Relaxed point defects in IrN2 (P21/c)

Each is one defect in a periodic cell, named by the atoms that it adds and removes. Nearby atoms may have rearranged, and its site needn't be the most stable one. Unless it was free, the lattice is the bulk crystal's, which may come from another functional.

One interstitial H atom (HIr32N64, charge +1), loosely relaxed in HSE06:
97
Lattice="0 9.7974 0 -9.6736 4.8987 -0.0202 -3.0368 4.8987 9.2693" pbc="T T T"
N -3.507 2.88 0.724
N -8.344 7.781 0.712
N -3.499 7.785 0.72
N -8.364 12.65 0.716
H -7.225 5.923 0.819
N -5.993 4.37 0.888
N -1.202 4.433 0.924
N -1.222 9.327 0.921
N -6.034 9.359 0.915
Ir -4.045 4.905 1.007
Ir -8.896 9.799 1.001
Ir -4.046 9.81 1.008
Ir -8.944 14.653 1.01
Ir -1.547 2.456 1.286
Ir -1.551 7.348 1.289
Ir -6.347 7.428 1.287
Ir -6.385 12.232 1.275
N -9.24 6.875 1.371
N -4.381 6.902 1.378
N -9.248 11.762 1.369
N -4.397 11.784 1.375
N -6.912 5.216 1.548
N -2.089 5.326 1.571
N -6.935 10.224 1.567
N -2.095 10.227 1.569
N -4.274 4.487 3.044
N -9.107 9.381 3.037
N -4.268 9.388 3.046
N -9.12 14.271 3.039
N -1.96 2.926 3.241
N -6.782 7.841 3.249
N -1.959 7.824 3.242
N -6.8 12.717 3.234
Ir -9.647 7.356 3.315
Ir -4.801 7.365 3.335
Ir -9.653 12.246 3.321
Ir -4.813 12.255 3.326
Ir -2.308 4.904 3.606
Ir -7.145 9.808 3.605
Ir -2.308 9.805 3.606
Ir -7.162 14.701 3.608
N -5.154 5.38 3.695
N -9.998 10.271 3.682
N -5.158 10.278 3.693
N -10.004 15.174 3.68
N -7.683 6.939 3.877
N -2.847 6.931 3.894
N -7.689 11.827 3.882
N -2.85 11.832 3.889
N -9.865 7.779 5.346
N -9.865 12.676 5.348
N -5.025 7.78 5.362
N -5.026 12.677 5.355
N -7.551 14.236 5.545
N -2.718 4.432 5.559
Ir -5.567 4.909 5.637
N -7.554 9.338 5.555
N -2.718 9.333 5.56
Ir -10.408 9.805 5.633
Ir -5.568 9.807 5.643
Ir -10.407 14.703 5.631
Ir -7.905 7.358 5.913
Ir -3.065 7.355 5.925
Ir -7.904 12.255 5.91
Ir -3.066 12.252 5.922
N -5.917 6.887 6.008
N -10.756 11.783 5.998
N -5.916 11.785 6.006
N -10.755 16.681 5.996
N -3.608 5.325 6.203
N -8.444 10.231 6.198
N -3.605 10.225 6.205
N -8.442 15.128 6.189
N -10.63 9.376 7.669
N -5.788 9.383 7.677
N -10.626 14.279 7.666
N -5.79 14.283 7.672
N -8.314 7.822 7.86
N -3.477 7.824 7.874
N -8.305 12.734 7.856
N -3.479 12.719 7.871
Ir -11.168 17.144 7.948
Ir -6.327 7.356 7.958
Ir -11.165 12.255 7.95
Ir -6.324 12.256 7.955
Ir -8.657 9.798 8.224
Ir -3.824 9.801 8.238
Ir -8.661 14.704 8.223
Ir -3.83 14.698 8.23
N -11.527 10.261 8.303
N -6.669 10.275 8.319
N -11.516 15.168 8.313
N -6.674 15.174 8.318
N -4.367 6.931 8.523
N -4.367 11.827 8.523
N -9.192 11.852 8.515
N -9.207 16.725 8.512

One interstitial H atom (HIr32N64, atomic moments summing to 0.9 μB), loosely relaxed in HSE06:
97
Lattice="0 9.7974 0 -9.6736 4.8987 -0.0202 -3.0368 4.8987 9.2693" pbc="T T T"
N -3.51 2.878 0.719
N -8.35 7.777 0.708
N -3.5 7.781 0.716
N -8.364 12.649 0.714
H -7.226 5.925 0.822
N -5.996 4.37 0.886
N -1.206 4.43 0.922
N -1.226 9.327 0.919
N -6.039 9.354 0.911
Ir -4.046 4.905 1.006
Ir -8.898 9.797 1.001
Ir -4.049 9.807 1.008
Ir -8.946 14.653 1.009
Ir -1.553 2.454 1.284
Ir -1.553 7.348 1.289
Ir -6.352 7.426 1.282
Ir -6.386 12.232 1.275
N -9.24 6.873 1.372
N -4.382 6.901 1.381
N -9.247 11.76 1.37
N -4.396 11.781 1.376
N -6.915 5.214 1.55
N -2.091 5.323 1.572
N -6.937 10.221 1.567
N -2.098 10.224 1.572
N -4.268 4.489 3.046
N -9.102 9.382 3.038
N -4.263 9.388 3.049
N -9.113 14.274 3.04
N -1.956 2.926 3.239
N -6.777 7.839 3.247
N -1.955 7.825 3.241
N -6.796 12.719 3.233
Ir -9.641 7.356 3.32
Ir -4.791 7.363 3.343
Ir -9.644 12.247 3.324
Ir -4.807 12.254 3.328
Ir -2.302 4.904 3.608
Ir -7.141 9.806 3.606
Ir -2.304 9.805 3.608
Ir -7.154 14.702 3.609
N -5.147 5.382 3.699
N -9.993 10.272 3.682
N -5.154 10.278 3.694
N -9.997 15.176 3.682
N -7.676 6.941 3.881
N -2.838 6.933 3.898
N -7.683 11.828 3.884
N -2.845 11.834 3.893
N -9.862 7.778 5.351
N -5.023 7.78 5.367
N -9.864 12.676 5.351
N -5.023 12.678 5.358
N -7.547 14.237 5.543
N -2.715 4.433 5.558
Ir -5.563 4.909 5.644
N -7.551 9.338 5.553
N -2.715 9.334 5.56
Ir -10.404 9.805 5.635
Ir -5.565 9.808 5.646
Ir -10.405 14.703 5.635
Ir -7.902 7.358 5.913
Ir -3.063 7.354 5.922
Ir -7.901 12.256 5.907
Ir -3.064 12.251 5.922
N -5.915 6.887 6.01
N -10.754 11.784 5.999
N -5.915 11.785 6.006
N -10.753 16.681 5.998
N -3.604 5.326 6.199
N -8.441 10.231 6.195
N -3.604 10.225 6.204
N -8.44 15.129 6.186
N -10.636 9.377 7.667
N -5.793 9.383 7.676
N -10.632 14.279 7.666
N -5.797 14.284 7.671
N -8.32 7.824 7.859
N -3.483 7.824 7.872
Ir -11.172 12.254 7.949
N -8.31 12.735 7.854
N -3.485 12.721 7.869
Ir -11.174 17.146 7.948
Ir -6.333 7.356 7.957
Ir -6.329 12.256 7.954
Ir -8.663 9.8 8.219
Ir -3.83 9.802 8.236
Ir -8.668 14.706 8.218
Ir -3.838 14.698 8.223
N -11.53 10.261 8.306
N -6.674 10.275 8.32
N -11.521 15.168 8.314
N -6.68 15.175 8.32
N -4.374 6.931 8.518
N -4.373 11.829 8.522
N -9.198 11.853 8.509
N -9.213 16.727 8.51

One interstitial H atom (HIr32N64, charge -1), loosely relaxed in HSE06:
97
Lattice="0 9.7974 0 -9.6736 4.8987 -0.0202 -3.0368 4.8987 9.2693" pbc="T T T"
N -3.517 2.875 0.724
N -8.362 7.769 0.732
N -3.522 7.769 0.727
N -8.356 12.669 0.731
N -6.044 4.429 0.921
N -1.208 4.432 0.937
N -6.057 9.329 0.923
N -1.205 9.33 0.904
Ir -8.899 4.894 1.007
Ir -4.06 4.9 1.011
Ir -8.912 9.801 1.018
Ir -4.069 9.797 1
Ir -1.554 2.452 1.281
Ir -6.399 7.347 1.285
Ir -1.556 7.35 1.286
Ir -6.396 12.246 1.281
N -9.248 6.869 1.379
N -4.414 6.877 1.379
N -9.251 11.778 1.378
N -4.412 11.778 1.37
N -2.102 10.228 1.501
N -6.935 5.317 1.566
N -2.099 5.323 1.577
N -6.941 10.219 1.567
N -4.275 4.48 3.042
N -9.123 9.381 3.043
N -4.358 9.369 3.011
N -9.115 14.277 3.034
N -1.966 2.927 3.233
N -6.816 7.82 3.237
N -1.987 7.832 3.217
N -6.809 12.718 3.235
Ir -9.665 7.329 3.328
Ir -4.832 7.351 3.328
Ir -4.828 12.25 3.319
Ir -9.659 12.264 3.328
Ir -2.398 9.803 3.487
Ir -2.312 4.902 3.61
Ir -7.176 9.798 3.61
Ir -7.153 14.691 3.606
N -5.161 5.368 3.694
N -10.006 10.277 3.689
N -5.193 10.266 3.679
N -10.024 15.131 3.701
N -7.698 6.919 3.89
N -2.861 6.936 3.886
N -7.7 11.829 3.891
N -2.881 11.844 3.864
H -1.819 10.627 4.759
N -9.852 7.773 5.368
N -5.017 7.776 5.359
N -9.844 12.683 5.38
N -5.019 12.668 5.356
N -2.681 9.315 5.544
N -2.712 4.426 5.564
Ir -5.542 4.901 5.64
N -7.556 9.333 5.555
Ir -10.404 9.804 5.64
Ir -5.561 9.802 5.641
N -7.522 14.231 5.566
Ir -10.308 14.698 5.753
Ir -7.883 7.348 5.922
Ir -3.049 7.356 5.923
Ir -7.893 12.249 5.927
Ir -3.066 12.243 5.932
N -5.9 6.878 6.011
N -10.746 11.784 6.011
N -5.909 11.776 6.013
N -10.712 16.682 6.054
N -3.596 5.317 6.211
N -8.442 10.222 6.206
N -3.593 10.198 6.205
N -8.36 15.127 6.234
N -10.62 9.379 7.674
N -5.781 9.38 7.68
N -10.619 14.269 7.748
N -5.778 14.276 7.682
N -8.304 7.823 7.87
N -3.47 7.826 7.871
N -8.308 12.718 7.876
N -3.468 12.716 7.88
Ir -6.319 7.351 7.964
Ir -11.166 12.25 7.967
Ir -6.322 12.248 7.964
Ir -11.161 17.15 7.968
Ir -8.658 9.8 8.237
Ir -3.819 9.8 8.24
Ir -8.651 14.696 8.244
Ir -3.808 14.694 8.234
N -11.511 10.268 8.312
N -6.673 10.268 8.326
N -11.511 15.165 8.346
N -6.663 15.166 8.324
N -4.359 6.928 8.519
N -9.202 11.825 8.524
N -4.364 11.824 8.523
N -9.196 16.726 8.521
